Relaxed structures: Fm-3m Ag(110) on Ia-3 Sc2O3(110)

6 cells of Ag(110) on 1 of Sc2O3(110), with [1-10] along [1-1-1]; the film is strained by −1.6% and −1.6% in the plane and +1.8% along its normal. The learned potential PET-MAD placed the film on the substrate, for up to three pairs of terminations. DFT then relaxed up to 6 Å on each side of the interface, with the rest of the substrate held and the rest of the film rigid, and the same atoms of each slab alone.

The strained slab of Fm-3m Ag(110) alone (Ag48), relaxed in r2SCAN+rVV10:
48
Lattice="8.5228 0 0 -2.8409 8.0354 0 0 0 24" pbc="T T F"
Ag -0.442 3.833 6.916
Ag 2.399 3.832 6.917
Ag 5.24 3.832 6.917
Ag -0.442 7.857 6.917
Ag 2.399 7.857 6.916
Ag 5.24 7.856 6.916
Ag 0.979 1.827 8.282
Ag 3.82 1.827 8.284
Ag 6.661 1.827 8.282
Ag -1.862 5.844 8.276
Ag 0.979 5.845 8.275
Ag 3.82 5.845 8.275
Ag -0.441 3.838 9.788
Ag 2.399 3.838 9.789
Ag 5.24 3.838 9.789
Ag -0.442 7.851 9.789
Ag 2.399 7.851 9.788
Ag 5.24 7.851 9.788
Ag 0.978 1.826 11.237
Ag 3.819 1.826 11.238
Ag 6.66 1.827 11.237
Ag -1.863 5.844 11.238
Ag 0.978 5.844 11.238
Ag 3.819 5.845 11.238
Ag -0.443 3.835 12.74
Ag 2.398 3.835 12.74
Ag 5.239 3.835 12.74
Ag -0.443 7.853 12.74
Ag 2.398 7.853 12.74
Ag 5.239 7.853 12.74
Ag 0.98 1.826 14.195
Ag 3.821 1.826 14.195
Ag 6.662 1.826 14.195
Ag -1.861 5.843 14.195
Ag 0.98 5.843 14.195
Ag 3.821 5.843 14.195
Ag -0.443 3.835 15.705
Ag 2.398 3.835 15.705
Ag 5.239 3.835 15.705
Ag -0.443 7.853 15.705
Ag 2.398 7.853 15.705
Ag 5.239 7.853 15.705
Ag 0.976 1.826 17.072
Ag 3.817 1.826 17.072
Ag 6.657 1.826 17.072
Ag -1.865 5.843 17.072
Ag 0.976 5.843 17.072
Ag 3.817 5.843 17.072

The interface (Ag48O72Sc48), relaxed in r2SCAN+rVV10:
168
Lattice="8.5228 0 0 -2.8409 8.0354 0 0 0 44.8" pbc="T T F"
O 0.885 1.275 6.6
O 0.315 6.831 6.594
O 5.252 0.991 6.684
Sc 4.626 2.942 6.716
O 3.568 4.7 6.757
Sc 7.327 1.28 6.901
O 6.525 3.292 6.913
Sc 1.642 5.369 6.877
Sc -1.615 7.319 7.044
O 4.826 7.355 6.956
Sc 4.08 0.155 8.098
O 0.819 4.048 8.08
O 3.53 2.274 8.238
Sc 4.32 6.022 8.338
Sc 1.431 2.044 8.403
O 6.374 5.714 8.388
O 2.201 6.366 8.506
Sc -1.215 3.912 8.699
O 2.016 0.049 8.758
O -0.637 1.825 8.768
O 4.854 0.717 10
Sc 1.647 4.875 9.97
O 4.861 7.302 10.017
O 3.778 4.79 10.087
Sc 4.061 2.735 10.213
Sc -1.639 6.75 10.188
O 1.902 2.85 10.346
O 6.09 3.157 10.271
O -0.4 5.02 10.346
Sc 6.887 1.134 10.438
O -0.671 7.935 11.582
O 1.902 5.987 11.656
Sc 4.059 6.17 11.656
O -0.413 2.155 11.831
Sc 4.261 0 11.904
Sc -1.421 4.018 11.904
O 6.095 5.88 11.978
O 6.353 0.101 12.226
Sc 1.623 1.865 12.153
O 3.78 2.048 12.153
Sc -1.218 6.888 13.396
O 6.095 3.023 13.48
O 3.78 5.217 13.486
Sc 7.305 1.291 13.644
O -0.413 4.885 13.554
Sc 1.623 5.309 13.644
O 1.902 3.248 13.734
O 0.818 0.727 13.808
O 0.818 7.311 13.803
Sc 4.059 3.157 13.893
Sc 6.9 4.161 15.136
O -2.17 6.255 15.136
O 3.659 8.032 15.062
O 3.512 1.679 15.31
Sc 1.421 2.009 15.384
Sc 4.261 6.027 15.384
O -0.671 2.338 15.458
O 2.17 5.798 15.632
Sc 1.623 7.892 15.632
O 4.864 4.021 15.706
Sc 7.305 0.861 16.875
O 0.939 0.77 17.034
O 2.023 3.291 16.96
O -0.818 4.742 16.965
Sc 4.059 2.727 17.124
Sc -1.623 6.744 17.124
O 0.413 7.168 17.213
O 5.269 0.995 17.287
O 4.743 6.836 17.282
Sc 1.218 5.165 17.372
O 5.01 3.917 18.541
O 7.584 1.969 18.615
Sc 1.218 2.152 18.615
O 2.428 6.173 18.79
Sc 4.261 0 18.863
O 3.254 1.862 18.937
Sc -1.421 4.018 18.863
Sc 4.464 5.883 19.112
O -1.902 6.066 19.112
O 0.671 4.119 19.185
O 0.939 1.2 20.445
Sc 4.464 2.87 20.355
O 0.413 7.04 20.439
O 5.269 0.867 20.513
Sc 7.305 1.291 20.603
Sc 1.623 5.309 20.603
O 4.743 7.266 20.693
O 6.5 3.294 20.761
O 3.659 4.745 20.767
Sc -1.623 7.174 20.851
O 0.8 4.032 22.01
Sc 4.051 0.15 22.084
O 3.514 2.235 22.072
Sc 1.421 2.011 22.298
O 6.361 5.691 22.276
Sc 4.269 6.027 22.313
O 2.176 6.369 22.394
O 7.853 1.788 22.591
Sc -1.203 3.862 22.567
O 2.006 0 22.66
Sc 1.656 4.91 23.831
O 4.871 0.757 23.896
O 3.779 4.792 23.924
O 4.87 7.325 23.918
Sc 4.072 2.749 24.078
Sc -1.631 6.719 24.13
O 1.929 2.828 24.159
O 6.13 3.148 24.221
O -0.408 4.995 24.27
Sc 6.927 1.162 24.421
O -0.665 7.909 25.449
O 1.943 6.052 25.474
Sc 4.021 6.256 25.458
O -0.327 2.227 25.729
Sc -1.377 4.03 25.718
Sc 1.452 8.029 25.72
Sc 1.665 1.729 25.793
O 5.938 5.642 25.806
O 3.713 2.042 26.005
O 6.294 0.113 26.084
Ag 5.707 2.066 28.042
Ag -0.013 2.124 28.15
Ag 0.005 6.151 28.095
Ag 5.695 6.174 28.077
Ag 2.809 6.119 28.172
Ag 2.905 2.187 28.267
Ag -1.427 4.131 29.429
Ag 1.433 0.133 29.486
Ag 4.265 0.097 29.533
Ag 7.111 0.085 29.527
Ag 1.405 4.137 29.52
Ag 4.305 4.177 29.518
Ag 0.002 2.119 31.008
Ag 5.688 2.125 30.953
Ag -0.006 6.132 30.994
Ag 2.848 6.125 31.038
Ag 5.705 6.16 30.984
Ag 2.85 2.144 31.051
Ag -1.421 4.131 32.439
Ag 1.431 0.112 32.472
Ag 4.27 0.117 32.461
Ag 7.106 0.123 32.475
Ag 1.415 4.137 32.476
Ag 4.283 4.135 32.472
Ag 0.006 2.127 33.967
Ag 2.847 2.127 33.967
Ag 5.688 2.127 33.967
Ag 0.006 6.144 33.967
Ag 2.847 6.144 33.967
Ag 5.688 6.144 33.967
Ag 1.43 0.117 35.422
Ag 4.271 0.117 35.422
Ag 7.112 0.117 35.422
Ag -1.411 4.135 35.422
Ag 1.43 4.135 35.422
Ag 4.271 4.135 35.422
Ag 0.007 2.126 36.932
Ag 2.848 2.126 36.932
Ag 5.689 2.126 36.932
Ag 0.007 6.144 36.932
Ag 2.848 6.144 36.932
Ag 5.689 6.144 36.932
Ag 1.425 0.117 38.298
Ag 4.266 0.117 38.298
Ag 7.107 0.117 38.298
Ag -1.416 4.135 38.298
Ag 1.425 4.135 38.298
Ag 4.266 4.135 38.298
